Relaxed crystal structures

MnFe8Ga7Te8O48 (C2), relaxed in HSE06:
{"group": "C2", "cell": {"a": 9.963, "b": 17.349, "c": 8.777, "beta": 90.08}, "sites": [["Mn", "2a", 0, 0, 0], ["Fe", "4c", 0.0007, 0.1662, 0.7504], ["Fe", "4c", 0.0009, 0.6662, 0.7494], ["Fe", "4c", 0.2484, 0.9155, 0.751], ["Fe", "4c", 0.2497, 0.4148, 0.7482], ["Ga", "2a", 0, 0.4995, 0], ["Ga", "2b", 0, 0.3329, 0.5], ["Ga", "2b", 0, 0.8329, 0.5], ["Ga", "4c", 0.2497, 0.2497, 0.0001], ["Ga", "4c", 0.2499, 0.5827, 0.4998], ["Te", "2a", 0, 0.3332, 0], ["Te", "2a", 0, 0.8323, 0], ["Te", "2b", 0, 0.4989, 0.5], ["Te", "2b", 0, 0.9995, 0.5], ["Te", "4c", 0.2499, 0.5839, 0.0029], ["Te", "4c", 0.2498, 0.7491, 0.5002], ["O", "4c", 0.0783, 0.4181, 0.3809], ["O", "4c", 0.0791, 0.4142, 0.8813], ["O", "4c", 0.0786, 0.9184, 0.3808], ["O", "4c", 0.0798, 0.9115, 0.8785], ["O", "4c", 0.0823, 0.5787, 0.3811], ["O", "4c", 0.083, 0.0788, 0.3808], ["O", "4c", 0.0827, 0.2538, 0.8808], ["O", "4c", 0.0826, 0.7525, 0.8812], ["O", "4c", 0.0892, 0.2512, 0.381], ["O", "4c", 0.0887, 0.7507, 0.3807], ["O", "4c", 0.0899, 0.0846, 0.8768], ["O", "4c", 0.0906, 0.5809, 0.881], ["O", "4c", 0.1608, 0.0007, 0.6196], ["O", "4c", 0.1608, 0.3314, 0.1196], ["O", "4c", 0.1611, 0.8314, 0.1196], ["O", "4c", 0.1619, 0.0037, 0.1133], ["O", "4c", 0.1616, 0.5004, 0.6198], ["O", "4c", 0.1672, 0.8287, 0.6187], ["O", "4c", 0.168, 0.329, 0.6195], ["O", "4c", 0.1679, 0.5035, 0.1196], ["O", "4c", 0.17, 0.6646, 0.1201], ["O", "4c", 0.1715, 0.6681, 0.6193], ["O", "4c", 0.1722, 0.164, 0.1183], ["O", "4c", 0.1721, 0.1684, 0.6186]]}

AgFe8Ga7Te8O48 (P312), relaxed in HSE06:
{"group": "P312", "cell": {"a": 10.021, "c": 8.777}, "sites": [["Ag", "1a", 0, 0, 0], ["Fe", "2h", "1/3", "2/3", 0.2516], ["Fe", "6l", 0.3352, 0.1671, 0.749], ["Ga", "1f", "2/3", "1/3", 0.5], ["Ga", "3j", 0.5006, 0.4994, 0], ["Ga", "3k", 0.1664, 0.8336, 0.5], ["Te", "1b", 0, 0, 0.5], ["Te", "1e", "2/3", "1/3", 0], ["Te", "3j", 0.1693, 0.8307, 0], ["Te", "3k", 0.4999, 0.5001, 0.5], ["O", "6l", 0.0027, 0.162, 0.3808], ["O", "6l", 0.0027, 0.3411, 0.6185], ["O", "6l", 0.008, 0.1829, 0.8758], ["O", "6l", 0.0084, 0.3373, 0.1194], ["O", "6l", 0.1594, 0.497, 0.3812], ["O", "6l", 0.1649, 0.4959, 0.8807], ["O", "6l", 0.5033, 0.1623, 0.381], ["O", "6l", 0.5082, 0.1715, 0.8808]]}

BeFe8Ga7Te8O48 (P1), relaxed in HSE06:
{"group": "P1", "cell": {"a": 9.932, "b": 9.958, "c": 8.82, "alpha": 90.24, "beta": 89.82, "gamma": 60.11}, "sites": [["Fe", "1a", 0, 0, 0], ["Fe", "1a", 0.0057, 0.0004, 0.4977], ["Fe", "1a", -0.0036, 0.5073, -0.0015], ["Fe", "1a", -0.005, 0.5019, 0.4957], ["Fe", "1a", 0.5052, -0.0014, -0.002], ["Fe", "1a", 0.5127, -0.0083, 0.5091], ["Fe", "1a", 0.5033, 0.5032, 0.0047], ["Fe", "1a", 0.5003, 0.5044, 0.4957], ["Be", "1a", 0.1664, 0.1706, 0.1355], ["Ga", "1a", 0.3337, 0.8338, 0.7531], ["Ga", "1a", 0.1683, 0.6711, 0.2498], ["Ga", "1a", 0.3369, 0.334, 0.7512], ["Ga", "1a", 0.6678, 0.1731, 0.2539], ["Ga", "1a", 0.8371, 0.8349, 0.7511], ["Ga", "1a", 0.6629, 0.6692, 0.2493], ["Ga", "1a", 0.8361, 0.3339, 0.751], ["Te", "1a", 0.3245, 0.8494, 0.2562], ["Te", "1a", 0.1705, 0.1668, 0.7452], ["Te", "1a", 0.3283, 0.3373, 0.2474], ["Te", "1a", 0.1693, 0.666, 0.7508], ["Te", "1a", 0.8327, 0.8364, 0.2506], ["Te", "1a", 0.6697, 0.1684, 0.7517], ["Te", "1a", 0.8452, 0.3335, 0.2545], ["Te", "1a", 0.6676, 0.667, 0.7533], ["O", "1a", 0.0061, 0.1708, 0.6321], ["O", "1a", 0.4935, 0.8402, 0.3689], ["O", "1a", 0.3324, 0.0011, 0.6325], ["O", "1a", 0.1686, -0.0068, 0.3812], ["O", "1a", 0.1805, 0.3205, 0.6234], ["O", "1a", 0.332, 0.6766, 0.3672], ["O", "1a", 0.3278, 0.1701, 0.8693], ["O", "1a", 0.1721, 0.8374, 0.1315], ["O", "1a", 0.1711, 0.0084, 0.8703], ["O", "1a", 0.3228, 0.0119, 0.1336], ["O", "1a", 0.0091, 0.3286, 0.8662], ["O", "1a", 0.4888, 0.6867, 0.1331], ["O", "1a", 0.0061, 0.6702, 0.6329], ["O", "1a", 0.4916, 0.3354, 0.3669], ["O", "1a", 0.3295, 0.5039, 0.6316], ["O", "1a", 0.1725, 0.4967, 0.3669], ["O", "1a", 0.1727, 0.8249, 0.6349], ["O", "1a", 0.3363, 0.1721, 0.3807], ["O", "1a", 0.3283, 0.6692, 0.8719], ["O", "1a", 0.1731, 0.3255, 0.1279], ["O", "1a", 0.17, 0.5043, 0.8686], ["O", "1a", 0.3287, 0.4963, 0.1289], ["O", "1a", 0.0066, 0.8266, 0.872], ["O", "1a", 0.4929, 0.1715, 0.1392], ["O", "1a", 0.5085, 0.1686, 0.6335], ["O", "1a", 0.9959, 0.8302, 0.3694], ["O", "1a", 0.8282, 0.0049, 0.6335], ["O", "1a", 0.6747, 0.9997, 0.3713], ["O", "1a", 0.6719, 0.3273, 0.6329], ["O", "1a", 0.8253, 0.6801, 0.3688], ["O", "1a", 0.829, 0.1709, 0.8712], ["O", "1a", 0.6728, 0.8342, 0.131], ["O", "1a", 0.6708, 0.0063, 0.8714], ["O", "1a", 0.83, 0.9992, 0.1325], ["O", "1a", 0.5067, 0.3265, 0.8732], ["O", "1a", 0.9964, 0.6757, 0.1312], ["O", "1a", 0.5062, 0.6713, 0.633], ["O", "1a", -0.0101, 0.3461, 0.3782], ["O", "1a", 0.8263, 0.5062, 0.6346], ["O", "1a", 0.6725, 0.4988, 0.3678], ["O", "1a", 0.673, 0.8256, 0.6344], ["O", "1a", 0.835, 0.1759, 0.3682], ["O", "1a", 0.8262, 0.6728, 0.8713], ["O", "1a", 0.681, 0.3321, 0.1341], ["O", "1a", 0.6706, 0.506, 0.8729], ["O", "1a", 0.8329, 0.4981, 0.1306], ["O", "1a", 0.5053, 0.8283, 0.8715], ["O", "1a", 1.0065, 0.1758, 0.1276]]}

Fe8Ga7BTe8O48 (P3), relaxed in HSE06:
{"group": "P3", "cell": {"a": 9.933, "c": 8.866}, "sites": [["Fe", "1a", 0, 0, 0], ["Fe", "1a", 0, 0, 0.4916], ["Fe", "3d", 0.0102, 0.4986, 0.5019], ["Fe", "3d", 0.4972, 0.0012, 0.9961], ["Ga", "1b", "1/3", "2/3", 0.752], ["Ga", "3d", 0.1582, 0.8279, 0.2471], ["Ga", "3d", 0.3335, 0.1648, 0.7422], ["B", "1c", "2/3", "1/3", 0.3552], ["Te", "1b", "1/3", "2/3", 0.2447], ["Te", "1c", "2/3", "1/3", 0.7476], ["Te", "3d", 0.1627, 0.8311, 0.7445], ["Te", "3d", 0.3449, 0.1638, 0.2364], ["O", "3d", 0.0013, 0.8286, 0.8627], ["O", "3d", 0.0028, 0.6711, 0.6237], ["O", "3d", 0.007, 0.1739, 0.6224], ["O", "3d", 0.0067, 0.3295, 0.8593], ["O", "3d", 0.1683, 0.6733, 0.8631], ["O", "3d", 0.1701, 0.0006, 0.1285], ["O", "3d", 0.1711, 0.6657, 0.3654], ["O", "3d", 0.1729, 0.4961, 0.6259], ["O", "3d", 0.1783, 0.5015, 0.1273], ["O", "3d", 0.1889, 0.1717, 0.363], ["O", "3d", 0.3322, 0.0018, 0.3635], ["O", "3d", 0.3397, 0.3277, 0.131], ["O", "3d", 0.4881, 0.1551, 0.1107], ["O", "3d", 0.5025, 0.3293, 0.8606], ["O", "3d", 0.5053, 0.1733, 0.6243], ["O", "3d", 0.5233, 0.3262, 0.3599]]}

CoFe8Ga7Te8O48 (P312), relaxed in HSE06:
{"group": "P312", "cell": {"a": 9.958, "c": 8.776}, "sites": [["Co", "1a", 0, 0, 0], ["Fe", "2h", "1/3", "2/3", 0.2497], ["Fe", "6l", 0.3322, 0.1653, 0.2493], ["Ga", "1f", "2/3", "1/3", 0.5], ["Ga", "3j", 0.4997, 0.5003, 0], ["Ga", "3k", 0.1668, 0.8332, 0.5], ["Te", "1b", 0, 0, 0.5], ["Te", "1e", "2/3", "1/3", 0], ["Te", "3j", 0.1648, 0.8352, 0], ["Te", "3k", 0.5001, 0.4999, 0.5], ["O", "6l", 0.0031, 0.1625, 0.3807], ["O", "6l", 0.0028, 0.3402, 0.6195], ["O", "6l", 0.005, 0.1642, 0.8831], ["O", "6l", 0.0067, 0.3355, 0.1195], ["O", "6l", 0.1597, 0.4976, 0.3805], ["O", "6l", 0.1629, 0.4903, 0.8809], ["O", "6l", 0.5026, 0.1622, 0.3806], ["O", "6l", 0.5067, 0.1707, 0.8808]]}

CuFe8Ga7Te8O48 (P312), relaxed in HSE06:
{"group": "P312", "cell": {"a": 9.973, "c": 8.778}, "sites": [["Cu", "1a", 0, 0, 0], ["Fe", "2h", "1/3", "2/3", 0.2501], ["Fe", "6l", 0.3329, 0.1664, 0.2497], ["Ga", "1f", "2/3", "1/3", 0.5], ["Ga", "3j", 0.4999, 0.5001, 0], ["Ga", "3k", 0.1667, 0.8333, 0.5], ["Te", "1b", 0, 0, 0.5], ["Te", "1e", "2/3", "1/3", 0], ["Te", "3j", 0.1659, 0.8341, 0], ["Te", "3k", 0.5001, 0.4999, 0.5], ["O", "6l", 0.003, 0.1624, 0.3808], ["O", "6l", 0.0028, 0.3404, 0.6193], ["O", "6l", 0.0056, 0.1695, 0.8808], ["O", "6l", 0.0071, 0.3358, 0.1193], ["O", "6l", 0.1596, 0.4974, 0.3807], ["O", "6l", 0.1635, 0.4918, 0.8809], ["O", "6l", 0.5028, 0.1622, 0.3807], ["O", "6l", 0.5072, 0.1709, 0.8808]]}

Fe8PdGa7Te8O48 (C2), relaxed in HSE06:
{"group": "C2", "cell": {"a": 10.037, "b": 17.285, "c": 8.778, "beta": 90.17}, "sites": [["Fe", "4c", 0.001, 0, 0.7487], ["Fe", "4c", 0.0009, 0.4992, 0.7485], ["Fe", "4c", 0.2476, 0.2496, 0.7487], ["Fe", "4c", 0.2486, 0.2494, 0.2497], ["Pd", "2a", 0, 0.6667, 0], ["Ga", "2a", 0, 0.1674, 0], ["Ga", "2b", 0, 0.3334, 0.5], ["Ga", "2b", 0, 0.8332, 0.5], ["Ga", "4c", 0.2495, 0.4164, 0.0001], ["Ga", "4c", 0.2497, 0.5833, 0.5], ["Te", "2a", 0, 0.3337, 0], ["Te", "2a", 0, 0.8351, 0], ["Te", "2b", 0, 0.1659, 0.5], ["Te", "2b", 0, 0.6667, 0.5], ["Te", "4c", 0.2464, 0.0831, 0.0031], ["Te", "4c", 0.2499, 0.4164, 0.5001], ["O", "4c", 0.0767, 0.2527, 0.1198], ["O", "4c", 0.078, 0.2475, 0.6193], ["O", "4c", 0.0779, 0.7477, 0.6193], ["O", "4c", 0.0809, 0.7534, 0.1192], ["O", "4c", 0.0824, 0.4135, 0.1191], ["O", "4c", 0.0821, 0.5867, 0.6194], ["O", "4c", 0.0829, 0.0863, 0.6193], ["O", "4c", 0.083, 0.9135, 0.1201], ["O", "4c", 0.0856, 0.0837, 0.1195], ["O", "4c", 0.0895, 0.4153, 0.6193], ["O", "4c", 0.0898, 0.915, 0.6186], ["O", "4c", 0.0925, 0.5837, 0.1176], ["O", "4c", 0.1594, 0.1646, 0.3824], ["O", "4c", 0.1603, 0.3349, 0.8813], ["O", "4c", 0.1597, 0.8354, 0.8809], ["O", "4c", 0.1605, 0.6651, 0.381], ["O", "4c", 0.1664, 0.3371, 0.3815], ["O", "4c", 0.1666, 0.1628, 0.8812], ["O", "4c", 0.1679, 0.8365, 0.3807], ["O", "4c", 0.1713, 0.4977, 0.3809], ["O", "4c", 0.1719, 0.0019, 0.8814], ["O", "4c", 0.1723, 0.5023, 0.8794], ["O", "4c", 0.1718, 0.9976, 0.3811], ["O", "4c", 0.1818, 0.6635, 0.8717]]}

Fe8PdGa7Te8O48 (C2), relaxed in r2SCAN:
{"group": "C2", "cell": {"a": 10.052, "b": 17.345, "c": 8.772, "beta": 90.12}, "sites": [["Fe", "4c", 0.0006, 0, 0.7476], ["Fe", "4c", 0.0011, 0.499, 0.7482], ["Fe", "4c", 0.2475, 0.2498, 0.7481], ["Fe", "4c", 0.2498, 0.2495, 0.2491], ["Pd", "2a", 0, 0.6668, 0], ["Ga", "2a", 0, 0.1677, 0], ["Ga", "2b", 0, 0.3333, 0.5], ["Ga", "2b", 0, 0.8331, 0.5], ["Ga", "4c", 0.2491, 0.4165, 0.9999], ["Ga", "4c", 0.2497, 0.5834, 0.5], ["Te", "2a", 0, 0.3336, 0], ["Te", "2a", 0, 0.8357, 0], ["Te", "2b", 0, 0.166, 0.5], ["Te", "2b", 0, 0.6668, 0.5], ["Te", "4c", 0.2462, 0.0829, 0.002], ["Te", "4c", 0.2497, 0.4164, 0.4998], ["O", "4c", 0.0772, 0.2524, 0.1201], ["O", "4c", 0.0781, 0.2479, 0.6201], ["O", "4c", 0.0777, 0.7481, 0.6201], ["O", "4c", 0.0809, 0.7535, 0.1207], ["O", "4c", 0.0832, 0.0859, 0.6202], ["O", "4c", 0.0829, 0.4138, 0.1197], ["O", "4c", 0.0827, 0.5866, 0.6202], ["O", "4c", 0.0837, 0.9141, 0.121], ["O", "4c", 0.0858, 0.0845, 0.1203], ["O", "4c", 0.0887, 0.4153, 0.6202], ["O", "4c", 0.0889, 0.9149, 0.6195], ["O", "4c", 0.0913, 0.5836, 0.1194], ["O", "4c", 0.1602, 0.1642, 0.3816], ["O", "4c", 0.1603, 0.8359, 0.8805], ["O", "4c", 0.161, 0.3351, 0.8803], ["O", "4c", 0.1613, 0.665, 0.3801], ["O", "4c", 0.1663, 0.163, 0.8801], ["O", "4c", 0.1655, 0.3371, 0.381], ["O", "4c", 0.1673, 0.8364, 0.38], ["O", "4c", 0.1712, 0.4982, 0.3802], ["O", "4c", 0.1718, 0.0015, 0.8802], ["O", "4c", 0.1723, 0.5022, 0.879], ["O", "4c", 0.1717, 0.998, 0.3805], ["O", "4c", 0.1781, 0.6642, 0.8735]]}

NiFe8Ga7Te8O48 (C2), relaxed in HSE06:
{"group": "C2", "cell": {"a": 9.996, "b": 17.214, "c": 8.78, "beta": 90.14}, "sites": [["Ni", "2a", 0, 0, 0], ["Fe", "4c", 0.001, 0.3333, 0.7502], ["Fe", "4c", 0.0013, 0.8332, 0.7495], ["Fe", "4c", 0.2487, 0.5821, 0.7497], ["Fe", "4c", 0.2499, 0.0823, 0.7513], ["Ga", "2a", 0, 0.4998, 0], ["Ga", "2b", 0, 0.1666, 0.5], ["Ga", "2b", 0, 0.6666, 0.5], ["Ga", "4c", 0.2496, 0.25, 0.9998], ["Ga", "4c", 0.2499, 0.9164, 0.5002], ["Te", "2a", 0, 0.1652, 0], ["Te", "2a", 0, 0.6669, 0], ["Te", "2b", 0, 0.4993, 0.5], ["Te", "2b", 0, 0.9999, 0.5], ["Te", "4c", 0.2489, 0.918, 0.9965], ["Te", "4c", 0.2498, 0.7495, 0.5001], ["O", "4c", 0.077, 0.0813, 0.1156], ["O", "4c", 0.0774, 0.5855, 0.1198], ["O", "4c", 0.0779, 0.0811, 0.6193], ["O", "4c", 0.0784, 0.5807, 0.6195], ["O", "4c", 0.0824, 0.2449, 0.1197], ["O", "4c", 0.0823, 0.9198, 0.6193], ["O", "4c", 0.0827, 0.4195, 0.6197], ["O", "4c", 0.0825, 0.747, 0.1191], ["O", "4c", 0.0861, 0.9216, 0.1137], ["O", "4c", 0.0884, 0.4174, 0.1193], ["O", "4c", 0.0893, 0.7486, 0.6195], ["O", "4c", 0.0897, 0.2484, 0.6192], ["O", "4c", 0.1603, 0.1678, 0.881], ["O", "4c", 0.16, 0.4979, 0.3816], ["O", "4c", 0.161, 0.6679, 0.8814], ["O", "4c", 0.1608, 0.9982, 0.3809], ["O", "4c", 0.1674, 0.4965, 0.8812], ["O", "4c", 0.1667, 0.6701, 0.3811], ["O", "4c", 0.1676, 0.1695, 0.3802], ["O", "4c", 0.1712, 0.8311, 0.3804], ["O", "4c", 0.171, 0.8355, 0.8796], ["O", "4c", 0.1716, 0.3308, 0.3806], ["O", "4c", 0.172, 0.9976, 0.8752], ["O", "4c", 0.1744, 0.3364, 0.8818]]}
